Relaxed structures: Ti7GaN2

In Ti7GaN2, one N atom in 8 was replaced by H, O or P. All runs used one cell of 40 atoms, in which the atoms and the lattice relaxed.

Ti7GaN2 (Fm-3m), relaxed in r2SCAN+D3(BJ)-ATM:
{"group": "Fm-3m", "cell": {"a": 8.229}, "sites": [["Ga", "4b", 0, 0, 0.5], ["N", "8c", 0.25, 0.25, 0.25], ["Ti", "4a", 0, 0, 0], ["Ti", "24d", 0, 0.25, 0.25]]}

H substituting for N in Ti7GaN2 (Fm-3m), 1 in 8, relaxed in r2SCAN:
{"group": "P-43m", "cell": {"a": 8.247}, "sites": [["Ga", "4e", 0.2487, 0.2487, 0.7513], ["H", "1a", 0, 0, 0], ["N", "1b", 0.5, 0.5, 0.5], ["N", "3c", 0, 0.5, 0.5], ["N", "3d", 0, 0, 0.5], ["Ti", "4e", 0.2474, 0.2474, 0.2474], ["Ti", "6f", 0, 0, 0.2472], ["Ti", "6g", 0.2493, 0.5, 0.5], ["Ti", "12h", 0, 0.2497, 0.5]]}

H substituting for N in Ti7GaN2 (Fm-3m), 1 in 8, relaxed in PBEsol:
{"group": "P-43m", "cell": {"a": 8.184}, "sites": [["Ga", "4e", 0.2488, 0.2488, 0.7512], ["H", "1a", 0, 0, 0], ["N", "1b", 0.5, 0.5, 0.5], ["N", "3c", 0, 0.5, 0.5], ["N", "3d", 0, 0, 0.5], ["Ti", "4e", 0.2474, 0.2474, 0.2474], ["Ti", "6f", 0, 0, 0.248], ["Ti", "6g", 0.2493, 0.5, 0.5], ["Ti", "12h", 0, 0.25, 0.5]]}

H substituting for N in Ti7GaN2 (Fm-3m), 1 in 8, relaxed in r2SCAN+D3(BJ)-ATM:
{"group": "P-43m", "cell": {"a": 8.219}, "sites": [["Ga", "4e", 0.2488, 0.2488, 0.7512], ["H", "1a", 0, 0, 0], ["N", "1b", 0.5, 0.5, 0.5], ["N", "3c", 0, 0.5, 0.5], ["N", "3d", 0, 0, 0.5], ["Ti", "4e", 0.2474, 0.2474, 0.2474], ["Ti", "6f", 0, 0, 0.247], ["Ti", "6g", 0.2493, 0.5, 0.5], ["Ti", "12h", 0, 0.2497, 0.5]]}

O substituting for N in Ti7GaN2 (Fm-3m), 1 in 8, relaxed in r2SCAN:
{"group": "P-43m", "cell": {"a": 8.252}, "sites": [["Ga", "4e", 0.2499, 0.2499, 0.7501], ["N", "1b", 0.5, 0.5, 0.5], ["N", "3c", 0, 0.5, 0.5], ["N", "3d", 0, 0, 0.5], ["O", "1a", 0, 0, 0], ["Ti", "4e", 0.2487, 0.2487, 0.2487], ["Ti", "6f", 0, 0, 0.2513], ["Ti", "6g", 0.2498, 0.5, 0.5], ["Ti", "12h", 0, 0.25, 0.5]]}

O substituting for N in Ti7GaN2 (Fm-3m), 1 in 8, relaxed in PBEsol:
{"group": "P-43m", "cell": {"a": 8.19}, "sites": [["Ga", "4e", 0.25, 0.25, 0.75], ["N", "1b", 0.5, 0.5, 0.5], ["N", "3c", 0, 0.5, 0.5], ["N", "3d", 0, 0, 0.5], ["O", "1a", 0, 0, 0], ["Ti", "4e", 0.2487, 0.2487, 0.2487], ["Ti", "6f", 0, 0, 0.2513], ["Ti", "6g", 0.2498, 0.5, 0.5], ["Ti", "12h", 0, 0.25, 0.5]]}

O substituting for N in Ti7GaN2 (Fm-3m), 1 in 8, relaxed in r2SCAN+D3(BJ)-ATM:
{"group": "P-43m", "cell": {"a": 8.225}, "sites": [["Ga", "4e", 0.2499, 0.2499, 0.7501], ["N", "1b", 0.5, 0.5, 0.5], ["N", "3c", 0, 0.5, 0.5], ["N", "3d", 0, 0, 0.5], ["O", "1a", 0, 0, 0], ["Ti", "4e", 0.2488, 0.2488, 0.2488], ["Ti", "6f", 0, 0, 0.2513], ["Ti", "6g", 0.2498, 0.5, 0.5], ["Ti", "12h", 0, 0.25, 0.5]]}

P substituting for N in Ti7GaN2 (Fm-3m), 1 in 8, relaxed in r2SCAN:
{"group": "P-43m", "cell": {"a": 8.356}, "sites": [["Ga", "4e", 0.2499, 0.2499, 0.7501], ["N", "1b", 0.5, 0.5, 0.5], ["N", "3c", 0, 0.5, 0.5], ["N", "3d", 0, 0, 0.5], ["P", "1a", 0, 0, 0], ["Ti", "4e", 0.2487, 0.2487, 0.2487], ["Ti", "6f", 0, 0, 0.2678], ["Ti", "6g", 0.2505, 0.5, 0.5], ["Ti", "12h", 0, 0.252, 0.5]]}

P substituting for N in Ti7GaN2 (Fm-3m), 1 in 8, relaxed in PBEsol:
{"group": "P-43m", "cell": {"a": 8.294}, "sites": [["Ga", "4e", 0.2495, 0.2495, 0.7505], ["N", "1b", 0.5, 0.5, 0.5], ["N", "3c", 0, 0.5, 0.5], ["N", "3d", 0, 0, 0.5], ["P", "1a", 0, 0, 0], ["Ti", "4e", 0.2488, 0.2488, 0.2488], ["Ti", "6f", 0, 0, 0.2679], ["Ti", "6g", 0.2504, 0.5, 0.5], ["Ti", "12h", 0, 0.2519, 0.5]]}

P substituting for N in Ti7GaN2 (Fm-3m), 1 in 8, relaxed in r2SCAN+D3(BJ)-ATM:
{"group": "P-43m", "cell": {"a": 8.328}, "sites": [["Ga", "4e", 0.2498, 0.2498, 0.7502], ["N", "1b", 0.5, 0.5, 0.5], ["N", "3c", 0, 0.5, 0.5], ["N", "3d", 0, 0, 0.5], ["P", "1a", 0, 0, 0], ["Ti", "4e", 0.2487, 0.2487, 0.2487], ["Ti", "6f", 0, 0, 0.2676], ["Ti", "6g", 0.2505, 0.5, 0.5], ["Ti", "12h", 0, 0.2519, 0.5]]}
